Relaxed surfaces of IrBiSe (P213)

Miller indices refer to the conventional cell with roughly a = 6.3 Å. A slab's termination, or an adsorbate's site, needn't be the most stable one. Unless it was free, the lattice is the bulk crystal's, which may come from another functional.

A (100) slab (8 Bi, 8 Ir and 8 Se atoms), relaxed in RPBE:
24
Lattice="6.4297 0 0 0 6.4297 0 0 0 25.7807" pbc="T T F"
Bi 0.952 5.42 7.178
Se 2.436 2.291 7.387
Ir 3.267 0.076 8.123
Ir 0.26 3.083 8.424
Se 5.683 0.725 8.724
Bi 4.124 4.023 8.846
Bi 2.355 0.926 10.475
Se 0.82 4.105 10.521
Ir 6.342 6.38 11.172
Ir 3.16 3.388 11.361
Se 4.004 5.717 12.047
Bi 5.616 2.445 12.102
Se 2.426 2.502 13.734
Bi 0.813 5.659 13.679
Ir 3.27 0.173 14.419
Ir 0.088 3.165 14.609
Se 5.61 0.89 15.259
Bi 4.074 4.141 15.306
Bi 2.306 0.808 16.935
Se 0.746 3.94 17.056
Ir 6.169 6.298 17.356
Ir 3.163 3.291 17.658
Se 3.994 5.506 18.394
Bi 5.478 2.205 18.602

A (100) slab with H added as an adsorbate (8 Bi, 1 H, 8 Ir and 8 Se atoms, net moment 0.2 μB), relaxed in RPBE with the first 16 atoms held:
25
Lattice="6.4297 0 0 0 6.4297 0 0 0 25.7807" pbc="T T F"
Bi 0.952 5.42 5.928
Se 2.436 2.291 6.137
Ir 3.267 0.076 6.873
Ir 0.26 3.083 7.174
Se 5.683 0.725 7.474
Bi 4.124 4.023 7.596
Bi 2.355 0.926 9.225
Se 0.82 4.105 9.271
Ir 6.342 6.38 9.922
Ir 3.16 3.388 10.111
Se 4.004 5.717 10.797
Bi 5.616 2.445 10.852
Bi 0.813 5.659 12.429
Se 2.426 2.502 12.484
Ir 3.27 0.173 13.169
Ir 0.088 3.165 13.359
Se 5.615 0.825 14.019
Bi 4.082 4.151 14.025
Bi 2.391 0.868 15.748
Se 0.795 3.986 15.724
Ir 3.203 3.416 16.413
Ir 6.32 6.343 16.375
Se 4.041 5.604 17.229
Bi 5.549 2.334 17.323
H 0.437 5.927 17.819

A (100) slab with H added as an adsorbate (8 Bi, 1 H, 8 Ir and 8 Se atoms), relaxed in RPBE with the first 16 atoms held:
25
Lattice="6.4297 0 0 0 6.4297 0 0 0 25.7807" pbc="T T F"
Bi 0.952 5.42 5.928
Se 2.436 2.291 6.137
Ir 3.267 0.076 6.873
Ir 0.26 3.083 7.174
Se 5.683 0.725 7.474
Bi 4.124 4.023 7.596
Bi 2.355 0.926 9.225
Se 0.82 4.105 9.271
Ir 6.342 6.38 9.922
Ir 3.16 3.388 10.111
Se 4.004 5.717 10.797
Bi 5.616 2.445 10.852
Bi 0.813 5.659 12.429
Se 2.426 2.502 12.484
Ir 3.27 0.173 13.169
Ir 0.088 3.165 13.359
Se 5.621 0.87 14.046
Bi 4.08 4.168 13.983
Bi 2.293 0.74 15.703
H 4.364 2.361 15.758
Se 0.744 3.919 15.866
Ir 6.201 6.285 16.228
Ir 3.189 3.234 16.39
Se 4.017 5.488 17.188
Bi 5.609 2.187 17.536

A (100) slab with H added as an adsorbate (8 Bi, 1 H, 8 Ir and 8 Se atoms), relaxed in RPBE with the first 16 atoms held:
25
Lattice="6.4297 0 0 0 6.4297 0 0 0 25.7807" pbc="T T F"
Bi 0.952 5.42 5.928
Se 2.436 2.291 6.137
Ir 3.267 0.076 6.873
Ir 0.26 3.083 7.174
Se 5.683 0.725 7.474
Bi 4.124 4.023 7.596
Bi 2.355 0.926 9.225
Se 0.82 4.105 9.271
Ir 6.342 6.38 9.922
Ir 3.16 3.388 10.111
Se 4.004 5.717 10.797
Bi 5.616 2.445 10.852
Bi 0.813 5.659 12.429
Se 2.426 2.502 12.484
Ir 3.27 0.173 13.169
Ir 0.088 3.165 13.359
Se 5.615 0.874 13.917
Bi 4.062 4.139 14.078
Bi 2.277 0.897 15.72
Se 0.731 4.058 15.82
H 5.019 1.185 16.114
Ir 6.104 6.415 16.22
Ir 3.16 3.385 16.486
Se 3.922 5.593 17.276
Bi 5.579 2.516 17.594
